Relaxed surfaces of Y5Au2 (C2/c)

Miller indices refer to the conventional cell with roughly a = 16.7 Å, b = 6.8 Å, c = 7.0 Å, beta = 95.7°. A slab's termination, or an adsorbate's site, needn't be the most stable one. Unless it was free, the lattice is the bulk crystal's, which may come from another functional.

A (100) slab (4 Au and 10 Y atoms), relaxed in RPBE:
14
Lattice="6.8541 0 0 0 7.1344 0 0 0 22.7644" pbc="T T F"
Y 0.459 0.022 7.825
Y 6.395 3.589 7.825
Au 5.473 1.484 9.511
Au 1.381 5.051 9.511
Y 2.711 2.431 9.738
Y 4.143 5.998 9.738
Y 6.378 3.557 11.382
Y 0.476 7.124 11.382
Y 4.143 1.117 13.027
Y 2.711 4.684 13.027
Au 1.381 2.063 13.253
Au 5.473 5.631 13.253
Y 6.395 3.525 14.939
Y 0.459 7.093 14.939

A (100) slab with CO added as an adsorbate (4 Au, 1 C, 1 O and 10 Y atoms), relaxed in RPBE with the first 8 atoms held:
16
Lattice="6.8541 0 0 0 7.1344 0 0 0 22.7644" pbc="T T F"
Y 0.459 0.022 6.575
Y 6.395 3.589 6.575
Au 5.473 1.484 8.261
Au 1.381 5.051 8.261
Y 2.711 2.431 8.488
Y 4.143 5.998 8.488
Y 6.378 3.557 10.132
Y 0.476 7.124 10.132
Y 2.663 4.672 11.651
Au 1.357 2.086 11.941
Au 5.445 5.567 11.869
Y 4.136 1.117 12.083
Y 0.235 0.048 13.796
Y 6.25 3.487 13.793
C 5.23 1.422 13.987
O 6.127 1.631 15.037

A (100) slab with CO added as an adsorbate (4 Au, 1 C, 1 O and 10 Y atoms), relaxed in RPBE with the first 8 atoms held:
16
Lattice="6.8541 0 0 0 7.1344 0 0 0 22.7644" pbc="T T F"
Y 0.459 0.022 6.575
Y 6.395 3.589 6.575
Au 5.473 1.484 8.261
Au 1.381 5.051 8.261
Y 2.711 2.431 8.488
Y 4.143 5.998 8.488
Y 6.378 3.557 10.132
Y 0.476 7.124 10.132
Y 2.707 4.727 11.75
Au 5.524 5.591 11.937
C 1.942 7.015 11.881
Y 4.031 1.022 11.968
Au 1.274 2.226 12.035
O 2.599 6.597 13.132
Y 6.237 3.483 13.731
Y 0.513 7.094 13.728

A (20-1) slab (8 Au and 20 Y atoms), relaxed in r2SCAN:
28
Lattice="6.7671 0 0 3.3836 10.356 0 0 0 25.0345" pbc="T T F"
Y 7.485 10.294 7.638
Au 5.467 8.178 7.738
Y 6.163 5.235 8.212
Y 2.714 7.215 8.41
Y 2.698 3.262 8.563
Au 5.432 2.418 8.709
Y 0.548 0.178 8.905
Au 8.076 5.765 10.433
Y 6.3 8.136 10.419
Y 4.163 1.155 11.119
Y 7.067 3.129 11.067
Y 4.1 5.186 11.163
Au 1.41 0.497 11.643
Y 2.94 8.522 11.8
Y 7.211 6.037 13.234
Au 5.357 3.706 13.391
Y 2.604 3.048 13.916
Y 6.05 9.373 13.871
Y 6.467 1.074 13.968
Y 3.851 6.423 14.615
Au 8.842 8.795 14.601
Y 6.219 4.026 16.13
Au 1.335 1.786 16.326
Y 4.069 0.941 16.472
Y 7.437 7.344 16.625
Y 3.987 9.324 16.823
Au 4.684 6.381 17.297
Y 2.666 4.265 17.396

A (100) slab (8 Au and 20 Y atoms), relaxed in r2SCAN:
28
Lattice="6.7671 0 0 0 7.0496 0 0 0 30.9863" pbc="T T F"
Y 0.383 0.013 7.848
Y 6.385 3.538 7.848
Au 5.385 1.522 9.571
Y 2.636 2.383 9.624
Au 1.382 5.047 9.571
Y 4.132 5.907 9.624
Y 0.399 0.032 11.387
Y 6.368 3.557 11.387
Y 4.156 1.172 12.82
Y 2.611 4.696 12.82
Au 1.442 2.022 13.226
Au 5.325 5.547 13.226
Y 6.397 3.523 15.048
Y 0.37 7.048 15.048
Y 3.013 2.677 15.938
Y 3.754 6.201 15.938
Au 1.942 0.653 17.761
Au 4.825 4.178 17.761
Y 5.994 1.503 18.166
Y 0.773 5.028 18.166
Y 2.985 2.642 19.599
Y 3.782 6.167 19.599
Y 0.748 0.292 21.362
Au 4.766 1.153 21.415
Y 6.019 3.817 21.362
Au 2.001 4.678 21.415
Y 3.001 2.662 23.138
Y 3.766 6.187 23.138

A (001) slab (8 Au and 20 Y atoms), relaxed in r2SCAN:
28
Lattice="6.7671 0 0 3.3836 8.3598 0 0 0 28.5043" pbc="T T F"
Au 8.653 6.606 7.928
Y 3.926 1.294 7.982
Y 7.445 3.772 8.667
Y 0.501 0.181 8.979
Y 3.843 4.82 9.442
Au 5.509 2.199 10.151
Y 7.601 7.062 10.474
Y 2.693 1.963 11.151
Au 4.784 6.922 11.185
Y 6.428 4.182 12.12
Y 6.427 0.598 12.465
Y 3.025 5.24 12.892
Y 5.972 7.488 13.843
Au 1.439 2.519 13.862
Au 8.712 7.316 14.643
Y 4.179 2.347 14.661
Y 7.126 4.595 15.612
Y 7.107 0.877 16.039
Y 3.723 5.654 16.385
Au 5.367 2.914 17.319
Y 7.458 7.873 17.353
Y 2.55 2.774 18.03
Au 4.642 7.637 18.354
Y 6.307 5.016 19.063
Y 6.266 1.294 19.526
Y 2.706 6.063 19.837
Y 2.841 0.182 20.523
Au 1.498 3.23 20.576

A (11-1) slab (12 Au and 30 Y atoms), relaxed in r2SCAN with the first 16 atoms held:
42
Lattice="9.0186 0 0 3.2228 9.2252 0 0 0 29.2884" pbc="T T F"
Y 5.95 9.094 12.104
Y 11.369 8.286 12.417
Y 5.908 1.838 12.915
Y 5.002 5.545 13.349
Au 10.422 5.704 13.522
Y 2.503 3.007 13.706
Au 8.997 1.392 13.873
Y 8.129 4.196 14.52
Y 8.507 8.036 14.768
Au 4.416 1.614 15.416
Y 1.891 -0.001 15.583
Au 6.214 6.527 15.766
Y 2.615 6.686 15.94
Y 7.504 1.168 16.373
Y 5.266 3.945 16.871
Y 1.666 3.138 17.184
Y 8.857 4.296 7.976
Y 6.69 7.179 8.458
Y 3.01 8.018 8.676
Y 2.205 1.409 8.903
Au 8.214 1.647 8.901
Au 9.514 6.784 9.149
Y 5.717 0.341 9.798
Y 5.914 4.084 10.015
Au 4.864 6.853 10.635
Y 2.455 5.099 10.687
Au 3.712 2.464 11.052
Y 8.968 2.689 11.333
Y 8.191 6.346 11.666
Y 8.444 5.885 17.623
Y 4.444 0.317 17.955
Au 0.682 0.542 18.236
Y 5.161 7.133 18.601
Au 2.752 5.379 18.654
Y 10.721 8.147 19.273
Y 7.696 2.665 19.491
Au 7.121 5.447 20.139
Au 5.199 1.359 20.387
Y 2.189 1.597 20.385
Y 4.607 4.213 20.613
Y 9.945 5.052 20.831
Y 7.778 7.936 21.312

A (111) slab (12 Au and 30 Y atoms), relaxed in r2SCAN:
42
Lattice="9.0186 0 0 -1.8549 9.5942 0 0 0 28.3112" pbc="T T F"
Y 7.383 1.391 7.943
Y 0.632 9.391 8.024
Y 6.638 5.359 8.102
Au 7.306 8.045 8.844
Y 4.306 7.972 9.344
Au -0.444 3.566 9.425
Y 0.999 6.086 9.406
Au 4.842 0.873 9.577
Y 2.519 2.77 9.695
Au 4.187 5.152 9.715
Y 8.843 0.614 10.721
Y 6.09 3.141 10.826
Y 6.998 6.603 11.463
Y 1.03 9.017 11.461
Y 0.441 3.893 12.274
Y 3.359 6.117 12.289
Y 4.196 9.592 12.659
Y 3.618 2.57 13.46
Au 7.203 2.613 13.523
Au 6.103 7.807 13.979
Y 0.508 0.681 14.115
Y 0.21 6.854 14.197
Au 1.779 9.322 14.332
Au 2.534 4.922 14.789
Y 6.119 4.965 14.851
Y 3.686 7.536 15.652
Y 6.378 1.418 16.022
Y 0.277 3.642 16.037
Y 2.739 0.932 16.849
Y 6.852 8.111 16.85
Y 3.647 4.393 17.485
Y 0.893 6.921 17.59
Au 5.55 2.382 18.596
Y 7.217 4.765 18.616
Au 4.894 6.661 18.734
Y -0.281 1.449 18.905
Au 1.162 3.968 18.886
Y 3.575 9.156 18.967
Au 0.576 9.083 19.467
Y 3.099 2.175 20.209
Y 7.25 7.737 20.287
Y 2.354 6.143 20.368

A (30-1) slab (20 Au and 50 Y atoms), relaxed in r2SCAN:
70
Lattice="6.7671 0 0 0 25.5499 0 0 0 25.5003" pbc="T T F"
Y 3.072 6.373 7.788
Y 0.312 19.148 7.788
Y 5.846 9.444 7.915
Y 4.305 22.219 7.915
Y 2.863 11.574 8.124
Y 0.521 24.349 8.124
Au 1.834 8.9 8.322
Au 1.549 21.675 8.322
Au 1.342 1.646 8.366
Au 2.041 14.421 8.366
Y 4.165 0.613 8.633
Y 6.275 3.951 8.569
Y 5.986 13.388 8.633
Y 3.876 16.726 8.569
Y 2.829 3.672 9.976
Y 0.554 16.447 9.976
Au 4.629 5.987 10.165
Y 0.614 6.866 10.191
Au 5.521 18.762 10.165
Y 2.769 19.641 10.191
Au 4.752 11.48 10.41
Au 5.399 24.255 10.41
Y 3.718 8.739 10.468
Y 6.433 21.514 10.468
Y 0.388 1.042 10.944
Y 0.733 10.673 10.869
Y 2.995 13.817 10.944
Y 2.65 23.448 10.869
Y 5.925 4.115 12.219
Y 4.226 16.89 12.219
Y 3.763 1.024 12.303
Y 6.387 13.799 12.303
Au 1.918 3.37 12.681
Au 1.466 16.145 12.681
Y 3.017 6.084 12.75
Au 1.918 8.799 12.819
Y 0.367 18.859 12.75
Au 1.466 21.574 12.819
Y 3.763 11.145 13.197
Y 6.387 23.92 13.197
Y 5.925 8.054 13.282
Y 4.226 20.829 13.282
Y 0.733 1.495 14.632
Y 0.388 11.127 14.556
Y 2.65 14.27 14.632
Y 2.995 23.902 14.556
Y 3.718 3.429 15.032
Y 6.433 16.204 15.032
Au 4.752 0.689 15.09
Au 5.399 13.464 15.09
Y 0.614 5.303 15.31
Au 4.629 6.182 15.336
Y 2.769 18.078 15.31
Au 5.521 18.957 15.336
Y 2.829 8.497 15.524
Y 0.554 21.272 15.524
Y 6.275 8.218 16.932
Y 4.165 11.556 16.867
Y 3.876 20.993 16.932
Y 5.986 24.331 16.867
Au 1.342 10.522 17.134
Au 2.041 23.297 17.134
Au 1.834 3.269 17.178
Au 1.549 16.044 17.178
Y 2.863 0.595 17.377
Y 0.521 13.37 17.377
Y 5.846 2.725 17.586
Y 4.305 15.5 17.586
Y 3.072 5.796 17.713
Y 0.312 18.571 17.713

A (11-3) slab (20 Au and 50 Y atoms), relaxed in r2SCAN with the first 28 atoms held:
70
Lattice="9.0186 0 0 -0.7181 19.8228 0 0 0 25.3095" pbc="T T F"
Y 7.541 13.545 10.684
Y 2.027 16.411 10.731
Y 8.146 1.545 10.768
Au 3.942 13.768 10.759
Au -0.022 4.288 10.923
Y 7.653 17.845 10.873
Y 4.247 19.25 11.004
Y 8.447 10.087 12.087
Au 4.416 5.226 12.168
Y 5.042 11.491 12.218
Y 5.266 7.97 12.323
Au -0.266 15.569 12.331
Y 1.649 12.925 12.36
Y 5.154 15.792 12.407
Y 5.284 2.456 12.949
Y 1.061 19.413 12.902
Y 1.666 7.412 12.986
Au 6.481 19.636 12.978
Y 1.891 3.89 13.091
Au 2.517 10.156 13.141
Y 7.504 5.295 13.222
Y 1.968 15.954 14.306
Au 6.954 11.093 14.387
Y 7.581 17.359 14.437
Y 7.805 13.837 14.542
Au 2.991 1.613 14.55
Y 8.411 1.836 14.626
Y 4.188 18.793 14.579
Y 2.817 18.201 7.832
Y 8.249 19.621 7.793
Au 7.678 13.338 7.926
Y -0.373 16.102 8.039
Y 5.745 1.418 8.098
Y 0.094 3.651 8.148
Au 3.599 3.766 8.086
Y 8.571 10.455 8.498
Y 4.823 7.768 8.615
Au 1.569 8.008 8.573
Y 5.061 11.926 8.636
Au 5.753 18.438 8.622
Y 5.093 15.571 8.768
Y 1.754 13.351 8.855
Y 5.915 4.284 9.902
Au 1.099 19.122 9.915
Y 2.43 5.637 10.014
Y 2.754 2.032 10.129
Y 8.169 7.119 10.086
Au 6.24 9.745 10.068
Y 2.573 9.964 10.3
Y 4.36 5.418 15.01
Au 0.693 5.637 15.242
Y 7.782 8.262 15.223
Y 4.179 13.35 15.18
Y 4.503 9.744 15.296
Y 1.018 11.098 15.407
Au 5.115 16.082 15.394
Y 5.178 2.03 16.454
Y 1.121 19.633 16.541
Y 1.872 3.455 16.674
Au 5.364 7.374 16.736
Y 2.11 7.613 16.694
Au 0.461 16.767 16.688
Y 7.38 4.926 16.812
Au 3.334 11.615 17.224
Y 6.838 11.731 17.162
Y 1.188 13.963 17.212
Y 6.587 19.102 17.271
Au 8.273 2.044 17.383
Y 6.984 15.583 17.517
Y 3.398 17.004 17.477

A (31-1) slab (12 Au and 30 Y atoms), relaxed in r2SCAN:
42
Lattice="9.7719 0 0 2.1113 10.6882 0 0 0 26.3867" pbc="T T F"
Y 8.783 7.54 8.095
Y 3.594 5.339 8.296
Y 6.499 3.447 8.404
Y 1.425 1.992 8.523
Y 6.405 10.191 8.817
Au 6.472 6.28 9.23
Au 4.078 2.349 9.54
Au 1.513 6.921 9.499
Au 8.598 2.108 9.703
Y 11.108 9.855 9.938
Y 9.233 4.943 10.172
Y 4.32 7.785 10.458
Y 6.176 1.104 11.2
Y 2.602 4.025 11.309
Y 7.938 8.199 11.453
Y 2.365 0.451 11.586
Y 6.128 4.853 11.852
Y 1.433 7.057 12.418
Y 9.24 2.289 12.475
Au 2.053 9.849 12.808
Au 8.981 5.251 13.088
Au 6.675 10.089 13.299
Au 3.831 5.491 13.579
Y 4.305 2.362 13.912
Y 4.452 8.283 13.968
Y 9.528 10.487 14.535
Y 1.408 4.201 14.8
Y 7.718 7.141 14.934
Y 1.171 0.627 15.078
Y 7.369 3.548 15.186
Y 1.565 7.555 15.928
Y 6.423 10.397 16.215
Y 4.548 5.485 16.449
Au 4.947 2.543 16.684
Au 9.467 2.302 16.847
Au 4.371 8.419 16.887
Au 9.185 9.06 17.156
Y 9.252 5.149 17.57
Y 2.348 2.659 17.864
Y 7.046 1.204 17.983
Y 2.29 10 18.091
Y 6.873 7.8 18.292

A (110) slab (8 Au and 20 Y atoms), relaxed in r2SCAN:
28
Lattice="7.0496 0 0 -0.8749 8.9761 0 0 0 27.5167" pbc="T T F"
Y 6.693 3.611 7.927
Au 2.326 2.972 8.703
Y 4.3 0.835 8.888
Y 2.158 6.191 8.983
Y 0.889 0.254 9.51
Au -0.586 6.074 9.85
Y 4.422 3.998 10.419
Au 5.923 1.549 11.137
Y 0.876 3.695 11.101
Y 4.407 7.434 11.569
Y 0.847 7.133 12.357
Y 3.238 1.414 12.472
Au 2.914 5.107 12.65
Y 5.577 4.343 13.732
Y 6.772 0.855 13.785
Au 2.386 0.091 14.867
Y 2.061 3.784 15.045
Y 3.578 7.041 15.159
Y 0.017 6.739 15.948
Y 4.424 1.502 16.416
Au 6.426 3.649 16.38
Y 0.877 1.2 17.098
Au 5.011 8.1 17.667
Y 4.411 4.943 18.007
Y 2.266 7.983 18.533
Y 0.999 4.363 18.628
Au 2.974 2.225 18.814
Y 5.657 1.586 19.59

A (201) slab (12 Au and 30 Y atoms), relaxed in r2SCAN:
42
Lattice="6.7671 0 0 3.3836 11.4856 0 0 0 29.2847" pbc="T T F"
Y 4.216 0.789 7.818
Y 6.607 3.507 8.166
Au 8.157 5.886 8.23
Y 3.73 9.986 8.25
Y 7.185 8.698 8.4
Au 1.456 1.096 8.555
Y 4.113 6.384 9.05
Y 2.649 3.277 10.187
Au 5.353 8.429 10.648
Y 6.342 0.997 10.765
Au 5.409 3.757 10.814
Y 7.208 6.057 10.803
Y 6.373 11.16 10.862
Y 9.373 8.852 11.449
Y 4.208 5.746 12.753
Au 8.2 10.925 13.223
Y 7.152 3.386 13.308
Y 3.747 2.153 13.417
Y 6.437 8.498 13.361
Au 8.221 6.093 13.539
Y 4.177 11.27 13.985
Y 2.59 8.185 15.3
Au 1.929 1.877 15.746
Y 6.403 5.816 15.868
Y 7.097 10.957 15.924
Y 2.999 4.584 15.977
Au 5.334 8.531 16.061
Y 5.943 2.224 16.532
Y 4.161 10.603 17.836
Y 7.161 8.295 18.422
Y 2.943 1.913 18.481
Au 4.742 4.212 18.471
Y 3.809 6.973 18.519
Au 8.181 11.026 18.636
Y 7.501 4.693 19.098
Y 6.038 1.585 20.235
Au 8.695 6.874 20.73
Y 6.349 10.758 20.885
Y 3.037 9.469 21.035
Au 1.993 2.083 21.055
Y 3.543 4.463 21.119
Y 5.935 7.181 21.467

A (312) slab (16 Au and 40 Y atoms), relaxed in r2SCAN with the first 28 atoms held:
56
Lattice="11.9736 0 0 -3.4834 12.6803 0 0 0 24.6253" pbc="T T F"
Y 0.308 10.173 10.265
Au 3.213 10.478 10.323
Y -3.055 11.745 10.262
Y 7.824 3.171 10.556
Au 7.807 9.111 10.576
Y 0.958 2.503 10.868
Y 4.217 3.985 10.886
Y 1.742 6.729 11.127
Y 5 8.211 11.145
Au 10.126 1.603 11.437
Y -1.865 7.543 11.457
Au 2.746 0.236 11.69
Y 5.65 0.542 11.748
Y 5.53 11.649 11.751
Y 10.37 4.23 12.877
Au 1.3 4.535 12.935
Y 7.007 5.803 12.875
Au 5.895 3.168 13.189
Y 2.428 9.909 13.168
Y 7.536 9.241 13.48
Y -1.179 10.723 13.499
Y -0.171 0.786 13.739
Y 3.088 2.269 13.758
Au 4.73 8.341 14.049
Y 8.196 1.601 14.069
Au 9.324 6.974 14.303
Y 3.618 5.707 14.363
Y 0.255 7.279 14.36
Y 5.586 3.553 7.775
Au 8.425 3.535 7.886
Y 2.108 5.002 8.01
Au 0.987 2.355 8.12
Y 2.857 8.523 8.237
Y -2.114 9.067 8.174
Y 6.194 10.152 8.438
Y 10.342 1.29 8.481
Y 7.121 0.044 8.632
Y 3.369 0.775 8.87
Au 0.136 7.419 8.877
Au 4.52 6.204 9.022
Y 7.469 6.48 9.081
Y -1.222 4.858 9.151
Y 5.068 10.972 15.545
Y 1.785 12.594 15.474
Au 8.016 11.248 15.603
Au 0.428 10.033 15.749
Y 0.677 3.997 15.755
Y 8.899 4.727 15.993
Y 5.678 3.482 16.144
Y 6.343 7.3 16.187
Y -2.294 8.929 16.388
Au 3.06 2.417 16.505
Y 2.677 8.385 16.451
Y -1.545 12.45 16.615
Au 7.595 1.236 16.74
Y 10.434 1.219 16.85

A (311) slab (12 Au and 30 Y atoms), relaxed in r2SCAN:
42
Lattice="9.7719 0 0 -3.3737 11.4885 0 0 0 25.2825" pbc="T T F"
Y -0.543 9.564 7.853
Y 0.882 2.808 8.121
Y 5.498 3.873 8.055
Y 7.699 0.496 8.274
Au -2.609 11.438 8.716
Au 1.933 10.505 8.914
Y 2.657 7.769 8.993
Y -1.803 6.335 9.275
Au 8.151 3.474 9.438
Au 3.241 3.481 9.756
Y 3.213 0.587 10.141
Y 6.061 9.259 10.272
Y 1.108 5.128 10.723
Y 6.078 2.204 10.901
Y 4.912 5.703 10.94
Y -0.087 1.411 11.208
Y -0.143 8.557 11.378
Y 2.778 10.399 11.625
Au 2.744 7.456 11.899
Au 7.177 7.286 12.222
Y 7.984 4.507 12.518
Y 3.036 3.005 12.765
Au 3.843 0.226 13.06
Au 8.277 0.056 13.384
Y 4.868 8.602 13.657
Y -1.983 10.444 13.904
Y 1.335 6.101 14.074
Y 6.108 1.809 14.343
Y 4.942 5.308 14.381
Y 0.14 2.384 14.559
Y 1.586 9.741 15.011
Y -1.965 6.925 15.142
Au 7.779 4.031 15.526
Au 2.869 4.038 15.844
Y 3.051 1.177 16.007
Y 4.989 11.231 16.289
Au 5.714 8.496 16.369
Au 0.483 7.562 16.566
Y 3.322 7.016 17.009
Y 5.522 3.639 17.228
Y 0.367 4.704 17.161
Y -1.582 9.436 17.43

A (310) slab (12 Au and 30 Y atoms), relaxed in r2SCAN with the first 16 atoms held:
42
Lattice="7.0496 0 0 -0.8749 13.1209 0 0 0 28.2529" pbc="T T F"
Au 5.074 3.017 11.938
Y 1.199 8.283 12.027
Y 3.537 5.579 12.222
Y 0.013 5.023 12.677
Y 2.35 2.318 12.872
Au 5.525 7.585 12.961
Y 2.674 11.142 13.647
Y 5.875 1.067 13.896
Y 6.199 10.559 14.124
Au 1.55 0.014 14.397
Au 2 5.352 14.79
Y 3.526 7.928 15.063
Y 4.724 4.299 15.291
Y 0.001 7.345 15.54
Au 4.2 10.902 16.226
Y 1.199 3.048 16.315
Y 3.502 10.98 8
Au 5.003 8.565 8.206
Y 0.03 10.508 8.448
Y 2.353 7.525 8.614
Au 5.468 12.973 8.903
Y 3.535 3.236 9.488
Y 5.932 6.265 9.593
Y 0.036 2.623 9.861
Au 1.542 5.211 10.135
Au 2.004 10.603 10.513
Y 4.317 0.046 10.852
Y 4.755 9.535 10.99
Y 0.002 12.586 11.352
Y 3.558 0.372 16.471
Y 1.528 10.22 17.007
Y 6.191 12.855 16.981
Au 5.549 2.336 17.239
Y 2.519 5.962 17.814
Y 4.834 8.985 18.262
Y 6.135 5.334 18.456
Au 0.509 8.029 18.494
Au 2.047 0.142 19.043
Y 3.548 2.696 19.275
Y 3.768 12.178 19.525
Y -0.015 2.004 19.702
Y 0.235 10.763 20.097
